Relaxed structures from a DFT study of As on Ge's site next to Si on Ge's site in Ge (Fd-3m); at the measured lattice

They can include metastable forms, forms that only their symmetry keeps from distorting, and reference structures, such as a clean host or a free molecule. Many lattices were held, and may come from another functional. Learned potentials proposed many of the starting structures, and made any amorphous part.

A supercell with the defect (1 As, 214 Ge and 1 Si atoms, charge +1), relaxed in r2SCAN:
216
Lattice="-16.9712 0.0001 0 -0.0001 16.9732 0 0 0 -16.9735" pbc="T T T"
Ge -16.275 0.704 -16.259
Ge -10.607 0.706 -16.264
Ge -4.94 0.7 -16.276
Ge -13.438 3.541 -16.267
Ge -7.78 3.534 -16.265
Ge -2.125 3.525 -16.259
Ge -16.259 6.363 -16.267
Ge -10.607 6.365 -16.265
Ge -4.952 6.364 -16.264
Ge -13.436 9.194 -16.265
Ge -7.78 9.193 -16.265
Ge -2.123 9.194 -16.264
Ge -16.266 12.021 -16.265
Ge -10.608 12.021 -16.265
Ge -4.953 12.021 -16.264
Ge -13.436 14.849 -16.264
Ge -7.78 14.849 -16.264
Ge -2.129 14.861 -16.276
Ge -12.024 2.12 -14.855
Ge -6.355 2.123 -14.861
Ge -3.54 4.949 -14.853
Ge -9.192 4.951 -14.852
Ge -12.02 7.781 -14.853
Ge -6.365 7.781 -14.851
Ge -0.709 7.777 -14.855
Ge -14.85 10.609 -14.852
Ge -9.193 10.609 -14.852
Ge -3.536 10.609 -14.852
Ge -12.02 13.437 -14.851
Ge -6.365 13.437 -14.851
Ge -0.706 13.446 -14.861
Ge -14.852 16.262 -14.853
Ge -9.192 16.266 -14.852
Ge -3.536 16.266 -14.85
Ge -0.707 2.122 -14.844
Ge -14.85 4.951 -14.85
Ge -13.44 0.706 -13.439
Ge -7.774 0.705 -13.442
Ge -2.124 0.704 -13.434
Ge -16.264 3.536 -13.433
Ge -10.609 3.535 -13.439
Ge -4.952 3.534 -13.435
Ge -13.435 6.366 -13.437
Ge -7.78 6.364 -13.436
Ge -2.123 6.361 -13.439
Ge -16.265 9.192 -13.439
Ge -10.608 9.193 -13.436
Ge -4.951 9.193 -13.436
Ge -13.437 12.022 -13.436
Ge -7.78 12.021 -13.435
Ge -2.123 12.027 -13.442
Ge -16.267 14.85 -13.435
Ge -4.953 14.849 -13.436
Ge -10.608 14.85 -13.436
Ge -14.848 2.122 -12.024
Ge -9.19 2.122 -12.025
Ge -3.537 2.121 -12.023
Ge -12.019 4.952 -12.025
Ge -6.364 4.951 -12.024
Ge -0.707 4.952 -12.024
Ge -14.849 7.782 -12.025
Ge -9.192 7.781 -12.024
Ge -3.535 7.779 -12.025
Ge -12.02 10.609 -12.024
Ge -6.364 10.609 -12.023
Ge -0.707 10.611 -12.025
Ge -14.85 13.438 -12.024
Ge -9.193 13.438 -12.023
Ge -3.536 13.437 -12.024
Ge -12.022 16.267 -12.025
Ge -6.365 16.266 -12.024
Ge -0.708 16.265 -12.023
Ge -16.264 0.705 -10.611
Ge -10.609 0.705 -10.606
Ge -4.952 0.706 -10.609
Ge -13.435 3.535 -10.61
Ge -7.778 3.535 -10.607
Ge -2.124 3.536 -10.611
Ge -16.265 6.366 -10.61
Ge -10.607 6.365 -10.609
Ge -4.952 6.365 -10.608
Ge -13.436 9.194 -10.609
Ge -7.78 9.193 -10.608
Ge -2.123 9.192 -10.606
Ge -16.265 12.024 -10.607
Ge -10.608 12.022 -10.608
Ge -4.951 12.021 -10.608
Ge -2.123 14.849 -10.609
Ge -13.436 14.85 -10.608
Ge -7.78 14.85 -10.608
Ge -12.024 2.125 -9.191
Ge -6.362 2.12 -9.192
Ge -0.707 2.122 -9.203
Ge -14.843 4.957 -9.201
Ge -9.191 4.952 -9.196
Ge -3.535 4.95 -9.197
Ge -12.018 7.783 -9.197
Ge -6.364 7.781 -9.195
Ge -0.705 7.777 -9.191
Ge -14.849 10.61 -9.196
Ge -9.192 10.609 -9.195
Ge -3.535 10.611 -9.193
Ge -12.02 13.438 -9.195
Ge -6.365 13.437 -9.195
Ge -0.709 13.44 -9.192
Ge -14.85 16.267 -9.197
Ge -9.19 16.267 -9.193
Ge -3.54 16.261 -9.2
Ge -13.441 0.7 -7.774
Ge -7.777 0.706 -7.775
Ge -2.124 0.705 -7.793
Ge -16.263 3.537 -7.794
Ge -10.606 3.535 -7.78
Ge -4.949 3.541 -7.777
Ge -13.434 6.367 -7.782
Ge -7.779 6.365 -7.78
Ge -2.129 6.359 -7.774
Ge -16.265 9.195 -7.78
Ge -10.607 9.194 -7.779
Ge -4.952 9.194 -7.779
Ge -13.435 12.022 -7.78
Ge -7.78 12.022 -7.779
Ge -2.123 12.025 -7.776
Ge -4.953 14.849 -7.779
Ge -16.259 14.853 -7.777
Ge -10.607 14.85 -7.779
Ge -14.848 2.144 -6.367
Ge -9.192 2.122 -6.367
Ge -3.544 2.1 -6.371
Ge -12.014 4.957 -6.371
Ge -6.366 4.951 -6.365
Ge -0.684 4.953 -6.367
Ge -14.843 7.787 -6.371
Ge -9.191 7.782 -6.366
Ge -3.535 7.783 -6.365
Ge -12.019 10.61 -6.366
Ge -6.364 10.609 -6.365
Ge -0.707 10.609 -6.367
Ge -14.85 13.435 -6.365
Ge -9.192 13.438 -6.365
Ge -3.54 13.438 -6.363
Ge -12.018 16.267 -6.365
Ge -6.363 16.262 -6.363
Ge -0.729 16.259 -6.37
Ge -16.245 0.678 -4.969
Ge -10.604 0.705 -4.951
Ge -13.421 3.537 -4.951
Ge -7.782 3.536 -4.951
Ge -2.151 3.555 -4.97
Ge -16.263 6.38 -4.951
Ge -4.949 6.363 -4.956
Ge -2.124 9.197 -4.951
Ge -16.264 12.019 -4.951
Ge -13.438 14.853 -4.956
Ge -4.957 0.704 -4.939
Ge -10.605 6.366 -4.95
Ge -13.435 9.196 -4.949
Ge -7.778 9.192 -4.949
Ge -10.609 12.024 -4.949
Ge -4.952 12.021 -4.948
Ge -7.781 14.85 -4.948
Ge -2.125 14.845 -4.94
Ge -14.848 4.952 -3.559
Ge -12.012 2.122 -3.536
Ge -6.372 2.122 -3.536
As -0.73 2.099 -3.514
Ge -9.191 4.952 -3.537
Ge -3.543 4.956 -3.514
Ge -12.024 7.777 -3.539
Ge -6.361 7.777 -3.535
Ge -0.707 7.788 -3.536
Ge -14.848 10.61 -3.537
Ge -9.19 10.611 -3.536
Ge -3.537 10.609 -3.536
Ge -12.024 13.44 -3.534
Ge -6.355 13.447 -3.538
Ge -0.707 13.429 -3.536
Ge -14.845 16.259 -3.514
Ge -9.192 16.265 -3.536
Ge -3.513 16.288 -3.528
Ge -13.423 0.705 -2.12
Ge -7.782 0.704 -2.119
Si -2.134 0.695 -2.109
Ge -10.604 3.536 -2.12
Ge -4.957 3.525 -2.118
Ge -16.245 3.555 -2.093
Ge -13.442 6.359 -2.114
Ge -7.777 6.361 -2.121
Ge -2.124 6.378 -2.119
Ge -16.264 9.197 -2.12
Ge -10.61 9.192 -2.12
Ge -4.952 9.194 -2.121
Ge -13.44 12.024 -2.121
Ge -7.774 12.027 -2.12
Ge -2.125 12.019 -2.119
Ge -16.275 14.844 -2.118
Ge -10.607 14.849 -2.121
Ge -4.94 14.861 -2.114
Ge -14.845 2.1 -0.7
Ge -9.192 2.121 -0.706
Ge -3.513 2.114 -0.729
Ge -6.363 4.949 -0.703
Ge -12.018 4.95 -0.708
Ge -0.729 4.956 -0.7
Ge -14.85 7.783 -0.708
Ge -9.191 7.779 -0.708
Ge -3.54 7.785 -0.703
Ge -12.022 10.611 -0.708
Ge -6.365 10.609 -0.707
Ge -0.708 10.609 -0.706
Ge -14.851 13.438 -0.703
Ge -9.192 13.437 -0.707
Ge -3.536 13.436 -0.707
Ge -12.016 16.262 -0.703
Ge -6.366 16.266 -0.707
Ge -0.715 16.288 -0.729

A supercell with the defect (215 Ge and 1 Si atoms), relaxed in r2SCAN:
216
Lattice="-16.9712 0.0001 0 -0.0001 16.9732 0 0 0 -16.9735" pbc="T T T"
Ge -16.265 0.706 -16.266
Ge -10.609 0.705 -16.266
Ge -4.95 0.706 -16.266
Ge -13.437 3.536 -16.266
Ge -7.777 3.537 -16.266
Ge -2.122 3.536 -16.266
Ge -16.265 6.365 -16.265
Ge -10.608 6.365 -16.266
Ge -4.945 6.37 -16.266
Ge -13.437 9.193 -16.265
Ge -7.779 9.194 -16.266
Ge -2.097 9.218 -16.291
Ge -16.289 11.998 -16.29
Ge -10.608 12.022 -16.266
Ge -4.95 12.022 -16.265
Ge -13.442 14.845 -16.266
Ge -7.779 14.851 -16.266
Ge -2.122 14.85 -16.265
Ge -12.021 2.123 -14.853
Ge -6.363 2.123 -14.853
Ge -0.706 2.122 -14.853
Ge -14.849 4.952 -14.853
Ge -9.192 4.952 -14.853
Ge -3.534 4.952 -14.854
Ge -12.021 7.78 -14.853
Ge -6.362 7.781 -14.853
Ge -0.706 7.788 -14.861
Ge -14.857 10.609 -14.861
Ge -9.192 10.609 -14.853
Ge -3.527 10.609 -14.861
Ge -12.022 13.437 -14.853
Ge -6.363 13.438 -14.853
Ge -0.707 13.429 -14.861
Ge -14.85 16.266 -14.854
Ge -9.192 16.267 -14.853
Ge -3.535 16.267 -14.853
Ge -13.437 0.706 -13.437
Ge -7.779 0.707 -13.437
Ge -2.122 0.706 -13.437
Ge -16.265 3.536 -13.437
Ge -10.608 3.535 -13.437
Ge -4.95 3.536 -13.438
Ge -13.436 6.364 -13.437
Ge -7.778 6.365 -13.437
Ge -2.121 6.37 -13.443
Ge -16.265 9.193 -13.438
Ge -10.608 9.193 -13.437
Ge -4.944 9.194 -13.443
Ge -13.442 12.022 -13.443
Ge -7.779 12.022 -13.437
Ge -2.123 12.022 -13.438
Ge -16.265 14.845 -13.443
Ge -10.608 14.85 -13.438
Ge -4.95 14.851 -13.437
Ge -14.85 2.122 -12.024
Ge -9.192 2.123 -12.024
Ge -3.534 2.123 -12.024
Ge -12.02 4.951 -12.024
Ge -6.363 4.951 -12.024
Ge -0.706 4.955 -12.027
Ge -14.849 7.78 -12.024
Ge -9.192 7.781 -12.024
Ge -3.534 7.781 -12.025
Ge -12.024 10.609 -12.027
Ge -6.36 10.609 -12.027
Ge -0.707 10.609 -12.025
Ge -14.85 13.437 -12.025
Ge -9.192 13.438 -12.024
Ge -3.535 13.438 -12.024
Ge -12.021 16.267 -12.024
Ge -6.363 16.267 -12.024
Ge -0.707 16.263 -12.027
Ge -16.265 0.705 -10.609
Ge -10.608 0.707 -10.608
Ge -4.95 0.707 -10.608
Ge -13.437 3.535 -10.608
Ge -7.779 3.536 -10.608
Ge -2.121 3.537 -10.61
Ge -16.265 6.365 -10.608
Ge -10.608 6.365 -10.608
Ge -4.95 6.365 -10.608
Ge -13.437 9.194 -10.608
Ge -7.777 9.194 -10.61
Ge -2.122 9.194 -10.608
Ge -16.265 12.022 -10.608
Ge -10.609 12.022 -10.61
Ge -4.95 12.022 -10.608
Ge -13.437 14.85 -10.608
Ge -7.779 14.851 -10.608
Ge -2.122 14.851 -10.608
Ge -12.021 2.123 -9.195
Ge -6.363 2.122 -9.195
Ge -0.706 2.122 -9.195
Ge -14.85 4.952 -9.194
Ge -9.192 4.951 -9.195
Ge -3.534 4.952 -9.195
Ge -12.021 7.781 -9.194
Ge -6.363 7.781 -9.195
Ge -0.707 7.781 -9.195
Ge -14.85 10.609 -9.195
Ge -9.192 10.609 -9.195
Ge -3.535 10.609 -9.195
Ge -12.021 13.438 -9.195
Ge -6.363 13.438 -9.194
Ge -0.707 13.437 -9.195
Ge -14.85 16.267 -9.195
Ge -9.192 16.267 -9.195
Ge -3.535 16.266 -9.195
Ge -13.437 0.707 -7.779
Ge -7.779 0.707 -7.779
Ge -2.122 0.705 -7.777
Ge -16.265 3.537 -7.777
Ge -10.608 3.536 -7.779
Ge -4.95 3.535 -7.779
Ge -13.437 6.365 -7.778
Ge -7.779 6.365 -7.779
Ge -2.122 6.365 -7.778
Ge -16.265 9.194 -7.778
Ge -10.609 9.194 -7.777
Ge -4.95 9.193 -7.778
Ge -13.437 12.022 -7.778
Ge -7.777 12.022 -7.777
Ge -2.122 12.022 -7.778
Ge -16.265 14.851 -7.778
Ge -10.608 14.851 -7.779
Ge -4.95 14.85 -7.778
Ge -14.85 2.123 -6.365
Ge -9.192 2.123 -6.365
Ge -3.535 2.122 -6.365
Ge -12.021 4.951 -6.365
Ge -6.363 4.951 -6.366
Ge -0.706 4.955 -6.362
Ge -14.85 7.781 -6.365
Ge -9.192 7.781 -6.365
Ge -3.535 7.78 -6.365
Ge -12.024 10.609 -6.362
Ge -6.36 10.609 -6.362
Ge -0.707 10.609 -6.365
Ge -14.85 13.438 -6.365
Ge -9.192 13.438 -6.365
Ge -3.534 13.437 -6.365
Ge -12.021 16.267 -6.366
Ge -6.363 16.267 -6.365
Ge -0.707 16.263 -6.362
Ge -16.265 0.706 -4.949
Ge -10.608 0.707 -4.949
Ge -4.95 0.706 -4.949
Ge -13.437 3.536 -4.949
Ge -7.779 3.536 -4.949
Ge -2.122 3.536 -4.949
Ge -16.265 6.371 -4.944
Ge -10.608 6.365 -4.949
Ge -4.951 6.364 -4.95
Ge -13.442 9.194 -4.944
Ge -7.779 9.193 -4.949
Ge -2.122 9.193 -4.949
Ge -16.265 12.022 -4.949
Ge -10.608 12.022 -4.949
Ge -4.945 12.022 -4.944
Ge -2.122 14.845 -4.944
Ge -13.436 14.851 -4.95
Ge -7.778 14.85 -4.949
Ge -12.021 2.123 -3.536
Ge -6.363 2.122 -3.536
Ge -0.706 2.122 -3.536
Ge -14.85 4.953 -3.536
Ge -9.192 4.952 -3.536
Ge -3.535 4.951 -3.537
Ge -12.022 7.781 -3.536
Ge -6.363 7.78 -3.537
Ge -0.707 7.788 -3.529
Ge -14.857 10.609 -3.529
Ge -9.192 10.609 -3.536
Ge -3.527 10.609 -3.529
Ge -12.021 13.438 -3.537
Ge -6.362 13.437 -3.536
Ge -0.707 13.43 -3.529
Ge -14.85 16.267 -3.537
Ge -9.192 16.267 -3.536
Ge -3.534 16.266 -3.536
Ge -13.437 0.706 -2.121
Ge -7.777 0.705 -2.12
Ge -2.122 0.706 -2.121
Ge -16.265 3.536 -2.121
Ge -10.609 3.537 -2.12
Ge -4.95 3.536 -2.121
Ge -13.442 6.37 -2.121
Ge -7.779 6.365 -2.121
Ge -2.123 6.365 -2.121
Ge -16.289 9.217 -2.097
Ge -10.608 9.194 -2.121
Ge -4.95 9.193 -2.121
Ge -13.437 12.022 -2.121
Ge -7.779 12.022 -2.121
Ge -2.098 11.998 -2.097
Ge -16.265 14.85 -2.121
Ge -4.944 14.845 -2.121
Ge -10.608 14.851 -2.121
Ge -14.85 2.123 -0.708
Ge -9.192 2.123 -0.708
Ge -3.535 2.122 -0.708
Ge -12.024 4.955 -0.708
Ge -6.36 4.955 -0.708
Ge -0.706 4.952 -0.708
Ge -14.857 7.789 -0.707
Ge -9.192 7.781 -0.708
Ge -3.527 7.789 -0.708
Ge -12.022 10.609 -0.708
Ge -6.362 10.609 -0.708
Si -0.706 10.61 -0.709
Ge -14.857 13.43 -0.708
Ge -9.192 13.438 -0.708
Ge -3.527 13.43 -0.707
Ge -12.024 16.263 -0.708
Ge -6.36 16.263 -0.708
Ge -0.707 16.266 -0.708
